Relaxed structures: P42/mnm CrO2(110) on Pnnm CuSe2(010)

3 cells of CrO2(110) on 3 of CuSe2(010), with [1-10] along [101]; the film is strained by +4.5% and −1.4% in the plane and −1.7% along its normal. The learned potential PET-MAD placed the film on the substrate, for up to three pairs of terminations. DFT then relaxed up to 6 Å on each side of the interface, with the rest of the substrate held and the rest of the film rigid, and the same atoms of each slab alone.

The interface (24 Cr, 12 Cu, 48 O and 24 Se atoms), relaxed in r2SCAN+rVV10:
108
Lattice="3.7371 5.006 0 -7.4743 5.006 0 0 0 38.4" pbc="T T F"
Se -3.746 3.913 7.321
Se -0.009 3.913 7.321
Se -3.746 8.919 7.321
Cu -1.877 2.552 8.233
Cu 1.86 2.552 8.233
Cu -1.877 7.558 8.233
Se -0.006 0.889 8.595
Se -3.743 5.895 8.595
Se -0.006 5.895 8.595
Se -1.874 3.469 10.514
Se 1.863 3.469 10.514
Se -1.874 8.475 10.514
Cu -0.006 0.02 11.146
Cu -3.744 5.026 11.146
Cu -0.006 5.026 11.146
Se -1.872 1.563 11.876
Se -5.609 6.569 11.876
Se -1.872 6.569 11.876
Se -3.739 9.053 13.547
Se -3.715 4.099 13.601
Se -0.038 4.072 13.572
Cu -1.926 2.477 14.305
Cu -5.585 7.533 14.284
Cu -1.847 7.512 14.251
Se -0.008 0.96 14.894
Se -3.676 5.946 15.026
Se -0.032 5.874 15.013
Se -1.766 8.534 16.603
Se 1.789 3.432 16.69
Se -1.943 3.306 16.778
Cu 3.647 4.967 17.115
Cu -3.544 5.072 17.528
Cu -0.125 4.772 17.72
Se -5.632 6.384 17.899
Se -1.959 1.328 18.083
Se -1.725 6.787 18.11
O -0.465 3.81 19.479
O -3.05 5.306 19.497
O -5.416 7.114 19.467
O -5.405 4.678 20.599
O -0.353 1.345 20.67
Cr 0.706 2.947 20.73
O -2.896 3.018 20.677
O 1.921 4.445 20.653
Cr -1.735 4.532 20.686
O -0.599 6.099 20.715
O -3.106 7.769 20.71
Cr -4.193 6.191 20.782
Cr 1.391 6.25 20.845
Cr -1.132 7.881 20.864
Cr -3.607 9.564 20.912
O -0.507 3.727 21.936
O -2.973 5.376 21.946
O -5.482 7.068 21.924
O 1.389 6.242 22.64
O -1.105 7.928 22.636
O -3.598 9.582 22.658
O 0.041 1.909 23.839
O -2.448 3.577 23.844
Cr -0.486 3.741 23.834
O 1.478 3.902 23.829
O -4.941 5.247 23.838
Cr -2.974 5.408 23.833
O -1.01 5.572 23.831
Cr -5.471 7.078 23.812
O -3.501 7.239 23.825
Cr 2.623 5.416 23.889
Cr 0.144 7.079 23.875
Cr -2.349 8.743 23.894
O 1.384 6.244 25.068
O -1.108 7.912 25.068
O -3.599 9.581 25.068
O -0.485 3.741 25.713
O -2.976 5.41 25.713
O -5.468 7.078 25.713
O -0.37 1.392 26.922
Cr 0.761 2.906 26.922
O -2.861 3.06 26.922
O 1.892 4.421 26.922
Cr -1.73 4.575 26.922
O -5.353 4.729 26.922
O -0.599 6.09 26.922
Cr -4.222 6.244 26.922
Cr 1.384 6.244 26.922
O -3.091 7.759 26.922
Cr -1.108 7.912 26.922
Cr -3.599 9.581 26.922
O -0.485 3.741 28.131
O -2.976 5.41 28.131
O -5.468 7.078 28.131
O 1.384 6.244 28.776
O -1.108 7.912 28.776
O -3.599 9.581 28.776
O 0.023 1.918 29.985
O -2.468 3.587 29.985
Cr -0.485 3.741 29.985
O 1.499 3.895 29.985
O -4.96 5.256 29.985
Cr -2.976 5.41 29.985
Cr 2.63 5.41 29.985
O -0.993 5.563 29.985
Cr -5.468 7.078 29.985
Cr 0.138 7.078 29.985
O -3.484 7.232 29.985
Cr -2.353 8.747 29.985
O 1.384 6.244 31.194
O -1.108 7.912 31.194
O -3.599 9.581 31.194

The strained slab of P42/mnm CrO2(110) alone (24 Cr and 48 O atoms), relaxed in r2SCAN+rVV10:
72
Lattice="3.7371 5.006 0 -7.4743 5.006 0 0 0 25.6" pbc="T T F"
O -0.459 3.729 7.02
O -2.95 5.398 7.02
O -5.441 7.066 7.02
Cr 0.822 2.911 8.018
O 1.942 4.482 8.045
Cr -1.67 4.58 8.018
Cr -4.161 6.249 8.018
O -0.549 6.151 8.045
O -3.041 7.82 8.045
O -0.342 1.343 8.057
O -2.834 3.012 8.057
O -5.325 4.681 8.057
Cr 1.424 6.256 8.312
Cr -1.067 7.925 8.312
Cr -3.559 9.593 8.312
O -0.445 3.745 9.362
O -2.937 5.414 9.362
O -5.428 7.083 9.362
O 1.421 6.243 10.057
O -1.071 7.912 10.057
O -3.562 9.581 10.057
O 0.076 1.91 11.246
O -2.415 3.579 11.246
Cr -0.455 3.744 11.211
O 1.514 3.905 11.242
O -4.907 5.247 11.246
Cr -2.946 5.413 11.211
O -0.978 5.574 11.242
Cr -5.437 7.081 11.211
O -3.469 7.243 11.242
Cr 2.665 5.41 11.307
Cr 0.173 7.078 11.307
Cr -2.318 8.747 11.307
O 1.42 6.244 12.478
O -1.072 7.913 12.478
O -3.563 9.581 12.478
O -0.449 3.741 13.122
O -2.94 5.41 13.122
O -5.432 7.078 13.122
O -0.334 1.392 14.331
Cr 0.797 2.907 14.331
O -2.825 3.06 14.331
O 1.928 4.422 14.331
Cr -1.695 4.575 14.331
O -5.317 4.729 14.331
O -0.564 6.09 14.331
Cr -4.186 6.244 14.331
Cr 1.42 6.244 14.331
O -3.055 7.759 14.331
Cr -1.072 7.913 14.331
Cr -3.563 9.581 14.331
O -0.449 3.741 15.541
O -2.94 5.41 15.541
O -5.432 7.078 15.541
O 1.42 6.244 16.185
O -1.072 7.913 16.185
O -3.563 9.581 16.185
O 0.059 1.919 17.394
O -2.432 3.587 17.394
Cr -0.449 3.741 17.394
O 1.535 3.895 17.394
O -4.924 5.256 17.394
Cr -2.94 5.41 17.394
Cr 2.665 5.41 17.394
O -0.957 5.563 17.394
Cr -5.432 7.078 17.394
Cr 0.174 7.078 17.394
O -3.448 7.232 17.394
Cr -2.317 8.747 17.394
O 1.42 6.244 18.603
O -1.072 7.913 18.603
O -3.563 9.581 18.603
